Relaxed structures: I-42d CuBSe2(101) on I-42m Cu2WS4(001)

2 cells of CuBSe2(101) on 2 of Cu2WS4(001), with [010] along [100]; the film is strained by +2.4% and −1.8% in the plane and −0.5% along its normal. The learned potential PET-MAD placed the film on the substrate, for up to three pairs of terminations. DFT then relaxed up to 6 Å on each side of the interface, with the rest of the substrate held and the rest of the film rigid, and the same atoms of each slab alone.

The interface (16 B, 32 Cu, 32 S, 32 Se and 8 W atoms), relaxed in r2SCAN+rVV10:
120
Lattice="5.3975 0 0 0 10.7949 0 0 0 50.4" pbc="T T F"
S 1.407 1.408 6.644
S 3.988 3.987 6.644
S 1.407 6.806 6.644
S 3.988 9.384 6.644
Cu 2.697 0 7.943
Cu 0 2.694 7.947
W 2.698 2.698 7.931
Cu 2.697 5.398 7.943
Cu 0 8.092 7.947
W 2.698 8.096 7.931
S 3.982 1.41 9.229
S 1.409 3.984 9.229
S 3.982 6.807 9.229
S 1.409 9.381 9.229
S 1.288 1.288 11.762
S 4.109 4.109 11.762
S 1.288 6.686 11.762
S 4.109 9.507 11.762
W 0 0 13.05
Cu 2.699 0 13.05
Cu 0 2.699 13.05
W 0 5.397 13.05
Cu 2.699 5.397 13.05
Cu 0 8.096 13.05
S 4.109 1.288 14.339
S 1.288 4.109 14.339
S 4.109 6.686 14.339
S 1.288 9.507 14.339
S 1.411 1.411 16.814
S 3.987 3.987 16.814
S 1.411 6.808 16.814
S 3.987 9.384 16.814
Cu 2.699 0 18.102
Cu 0 2.699 18.102
W 2.699 2.699 18.102
Cu 2.699 5.397 18.102
Cu 0 8.096 18.102
W 2.699 8.096 18.102
S 3.987 1.411 19.391
S 1.411 3.987 19.391
S 3.987 6.808 19.391
S 1.411 9.384 19.391
S 1.124 1.233 21.821
S 4.273 4.171 21.946
S 4.004 9.324 21.896
S 1.518 6.724 22.012
Cu 2.51 10.675 23.054
W 5.204 10.765 23.109
Cu 0.025 2.681 23.236
W 0.236 5.387 23.244
Cu 0.086 8.095 23.221
Cu 2.924 5.404 23.315
S 3.821 1.276 24.299
S 1.495 4.054 24.568
S 4.386 6.655 24.621
S 1.092 9.641 24.562
Cu 0.599 5.704 26.006
Cu 3.462 0.985 26.56
Se 0.09 1.993 26.814
Se 2.351 7.24 26.764
Cu 0.952 8.837 27.691
Cu 3.75 3.29 27.766
Se 4.811 5.365 28.14
Se 2.143 10.789 28.198
B 3.33 6.864 28.489
B 0.774 1.516 28.633
Se 4.503 8.558 29.032
Se 1.894 3.195 29.156
B 0.795 4.875 29.677
B 3.507 10.237 29.691
Se 4.837 0.98 30.11
Se 2.124 6.388 30.098
Cu 3.495 2.805 30.844
Cu 0.718 8.196 30.765
Se 5.115 4.429 31.414
Se 2.408 9.802 31.41
Cu 0.794 0.668 31.991
Cu 3.493 6.065 31.991
Se 2.157 2.455 32.781
Se 4.855 7.852 32.781
B 0.807 4.004 33.15
B 3.505 9.402 33.15
Se 4.602 0.273 33.72
Se 1.903 5.671 33.72
B 3.507 1.937 34.295
B 0.808 7.335 34.295
Se 4.854 3.489 34.659
Se 2.155 8.887 34.659
Cu 3.495 5.277 35.448
Cu 0.796 10.674 35.448
Se 2.425 1.515 36.023
Se 5.124 6.912 36.023
Cu 0.794 3.153 36.596
Cu 3.493 8.55 36.596
Se 2.157 4.94 37.386
Se 4.855 10.337 37.386
B 3.505 1.092 37.754
B 0.807 6.489 37.754
Se 4.602 2.758 38.325
Se 1.903 8.156 38.325
B 3.507 4.433 38.883
B 0.808 9.831 38.883
Se 2.146 0.581 39.263
Se 4.845 5.978 39.263
Cu 0.786 2.367 40.107
Cu 3.485 7.764 40.107
Se 2.432 4.035 40.597
Se 5.131 9.433 40.597
Cu 3.442 0.175 41.217
Cu 0.743 5.573 41.217
Se 4.752 2.012 41.986
Se 2.053 7.41 41.986
B 3.489 3.715 42.351
B 0.79 9.112 42.351
B 1.083 1.705 42.869
B 3.781 7.103 42.869
Se 4.603 5.3 43.052
Se 1.905 10.697 43.052
Se 2.089 3.173 43.741
Se 4.788 8.571 43.741

The strained slab of I-42d CuBSe2(101) alone (16 B, 16 Cu and 32 Se atoms), relaxed in r2SCAN+rVV10:
64
Lattice="5.3975 0 0 0 10.7949 0 0 0 30.24" pbc="T T F"
Se 0.079 1.948 6.558
Se 2.778 7.345 6.558
Cu 3.582 0.841 6.823
Cu 0.884 6.238 6.823
Cu 3.751 3.226 7.626
Cu 1.053 8.624 7.626
Se 4.771 5.294 8.168
Se 2.072 10.692 8.168
B 0.724 1.497 8.454
B 3.422 6.895 8.454
Se 1.879 3.151 9.035
Se 4.577 8.549 9.035
B 0.81 4.826 9.642
B 3.509 10.223 9.642
Se 4.833 0.981 10.014
Se 2.134 6.378 10.014
Cu 3.466 2.783 10.762
Cu 0.767 8.18 10.762
Se 5.121 4.393 11.364
Se 2.423 9.791 11.364
Cu 0.792 0.645 11.931
Cu 3.491 6.042 11.931
Se 2.154 2.432 12.721
Se 4.853 7.829 12.721
B 0.804 3.981 13.09
B 3.503 9.379 13.09
Se 4.6 0.25 13.66
Se 1.901 5.648 13.66
B 3.504 1.914 14.235
B 0.806 7.312 14.235
Se 4.851 3.466 14.599
Se 2.153 8.864 14.599
Cu 3.493 5.254 15.389
Cu 0.794 10.652 15.389
Se 2.423 1.492 15.964
Se 5.122 6.889 15.964
Cu 0.792 3.13 16.536
Cu 3.491 8.527 16.536
Se 2.154 4.917 17.326
Se 4.853 10.314 17.326
B 3.503 1.069 17.695
B 0.804 6.466 17.695
Se 4.6 2.735 18.265
Se 1.901 8.133 18.265
B 3.505 4.41 18.823
B 0.806 9.808 18.823
Se 2.144 0.558 19.203
Se 4.843 5.955 19.203
Cu 0.784 2.344 20.048
Cu 3.483 7.741 20.048
Se 2.43 4.013 20.538
Se 5.129 9.41 20.538
Cu 3.44 0.152 21.157
Cu 0.741 5.55 21.157
Se 4.75 1.989 21.926
Se 2.051 7.387 21.926
B 3.487 3.692 22.292
B 0.788 9.089 22.292
B 1.08 1.683 22.81
B 3.779 7.08 22.81
Se 4.601 5.277 22.992
Se 1.903 10.674 22.992
Se 2.087 3.15 23.682
Se 4.786 8.548 23.682

The interface (16 B, 32 Cu, 32 S, 32 Se and 8 W atoms), relaxed in r2SCAN+rVV10:
120
Lattice="5.3975 0 0 0 10.7949 0 0 0 51.2" pbc="T T F"
S 1.407 1.408 6.701
S 3.988 3.987 6.701
S 1.407 6.806 6.701
S 3.988 9.384 6.701
Cu 2.697 0 8
Cu 0 2.694 8.004
W 2.698 2.698 7.988
Cu 2.697 5.398 8
Cu 0 8.092 8.004
W 2.698 8.096 7.988
S 3.982 1.41 9.287
S 1.409 3.984 9.287
S 3.982 6.807 9.287
S 1.409 9.381 9.287
S 1.288 1.288 11.819
S 4.109 4.109 11.819
S 1.288 6.686 11.819
S 4.109 9.507 11.819
W 0 0 13.108
Cu 2.699 0 13.108
Cu 0 2.699 13.108
W 0 5.397 13.108
Cu 2.699 5.397 13.108
Cu 0 8.096 13.108
S 4.109 1.288 14.396
S 1.288 4.109 14.396
S 4.109 6.686 14.396
S 1.288 9.507 14.396
S 1.411 1.411 16.871
S 3.987 3.987 16.871
S 1.411 6.808 16.871
S 3.987 9.384 16.871
Cu 2.699 0 18.16
Cu 0 2.699 18.16
W 2.699 2.699 18.16
Cu 2.699 5.397 18.16
Cu 0 8.096 18.16
W 2.699 8.096 18.16
S 3.987 1.411 19.448
S 1.411 3.987 19.448
S 3.987 6.808 19.448
S 1.411 9.384 19.448
S 4.163 9.512 21.938
S 1.332 1.32 21.96
S 4.088 4.095 21.999
S 1.272 6.662 21.976
Cu 2.76 0.013 23.219
W 0.063 10.789 23.233
Cu 0.012 2.692 23.268
Cu 2.68 5.392 23.284
W 5.375 5.394 23.28
Cu 0.009 8.09 23.26
S 1.372 9.492 24.49
S 4.173 1.244 24.559
S 1.262 4.116 24.577
S 4.091 6.696 24.567
Se 2.93 2.913 27.425
Se 0.228 8.274 27.406
Se 0.04 5.024 28.075
Se 2.737 10.426 28.055
B 1.929 1.445 28.311
B 4.623 6.833 28.33
B 4.336 3.45 28.794
B 1.625 8.85 28.773
Se 0.168 1.732 29.119
Se 2.858 7.132 29.119
Cu 1.577 5.297 29.9
Cu 4.268 10.696 29.888
Se 3.281 3.76 30.536
Se 0.582 9.16 30.525
Cu 4.316 7.473 30.949
Cu 1.618 2.077 30.959
Se 2.998 0.304 31.855
Se 0.299 5.705 31.858
B 4.363 4.155 32.238
B 1.662 9.552 32.233
Se 0.069 2.478 32.792
Se 2.767 7.875 32.792
B 4.371 0.814 33.367
B 1.672 6.211 33.367
Se 3.019 4.66 33.731
Se 0.32 10.057 33.731
Cu 1.66 2.872 34.52
Cu 4.359 8.269 34.52
Se 3.289 1.236 35.095
Se 0.59 6.634 35.095
Cu 4.357 4.996 35.668
Cu 1.658 10.393 35.668
Se 0.322 3.209 36.458
Se 3.021 8.606 36.458
B 4.37 1.659 36.826
B 1.671 7.057 36.826
Se 2.767 5.39 37.397
Se 0.069 10.788 37.397
B 1.672 3.726 37.971
B 4.371 9.124 37.971
Se 3.019 2.174 38.336
Se 0.32 7.572 38.336
Cu 1.66 0.387 39.125
Cu 4.359 5.784 39.125
Se 0.588 4.138 39.692
Se 3.287 9.536 39.692
Cu 4.346 2.518 40.276
Cu 1.647 7.916 40.276
Se 0.303 0.716 41.048
Se 3.002 6.113 41.048
B 1.671 4.561 41.417
B 4.369 9.959 41.417
Se 2.753 2.881 42
Se 0.054 8.278 42
B 1.603 1.235 42.607
B 4.302 6.633 42.607
Se 0.241 5.019 42.894
Se 2.94 10.416 42.894
Cu 4.622 2.955 43.42
Cu 1.923 8.352 43.42
Cu 4.456 0.58 44.219
Cu 1.757 5.978 44.219
Se 0.945 1.699 44.497
Se 3.644 7.097 44.497

The strained slab of I-42d CuBSe2(101) alone (16 B, 16 Cu and 32 Se atoms), relaxed in r2SCAN+rVV10:
64
Lattice="5.3975 0 0 0 10.7949 0 0 0 30.24" pbc="T T F"
Se 2.941 2.878 6.572
Se 0.243 8.275 6.573
Se 0.038 5.022 7.251
Se 2.736 10.42 7.251
B 1.927 1.438 7.49
B 4.626 6.835 7.49
B 4.324 3.445 7.958
B 1.626 8.843 7.958
Se 0.173 1.737 8.31
Se 2.872 7.135 8.31
Cu 1.573 5.304 9.076
Cu 4.271 10.701 9.076
Se 3.272 3.757 9.707
Se 0.574 9.155 9.707
Cu 1.614 2.079 10.154
Cu 4.313 7.477 10.154
Se 2.988 0.302 11.037
Se 0.29 5.7 11.037
B 4.348 4.154 11.416
B 1.65 9.551 11.416
Se 0.052 2.477 11.975
Se 2.751 7.874 11.975
B 4.354 0.813 12.55
B 1.656 6.211 12.55
Se 3.002 4.659 12.914
Se 0.304 10.056 12.914
Cu 1.644 2.871 13.703
Cu 4.343 8.268 13.703
Se 3.273 1.235 14.278
Se 0.574 6.633 14.278
Cu 4.341 4.995 14.85
Cu 1.642 10.393 14.85
Se 0.306 3.208 15.64
Se 3.004 8.606 15.64
B 4.353 1.659 16.009
B 1.654 7.056 16.009
Se 2.751 5.389 16.579
Se 0.052 10.787 16.579
B 1.656 3.726 17.154
B 4.354 9.123 17.154
Se 3.002 2.174 17.519
Se 0.304 7.571 17.519
Cu 1.644 0.386 18.308
Cu 4.343 5.783 18.308
Se 0.572 4.138 18.875
Se 3.271 9.535 18.875
Cu 4.33 2.518 19.459
Cu 1.631 7.915 19.459
Se 0.287 0.715 20.231
Se 2.986 6.112 20.231
B 1.654 4.561 20.6
B 4.353 9.958 20.6
Se 2.736 2.88 21.183
Se 0.038 8.277 21.183
B 1.587 1.234 21.79
B 4.286 6.632 21.79
Se 0.224 5.018 22.077
Se 2.923 10.415 22.077
Cu 4.605 2.954 22.603
Cu 1.907 8.352 22.603
Cu 4.44 0.579 23.402
Cu 1.741 5.977 23.402
Se 0.928 1.699 23.68
Se 3.627 7.096 23.68
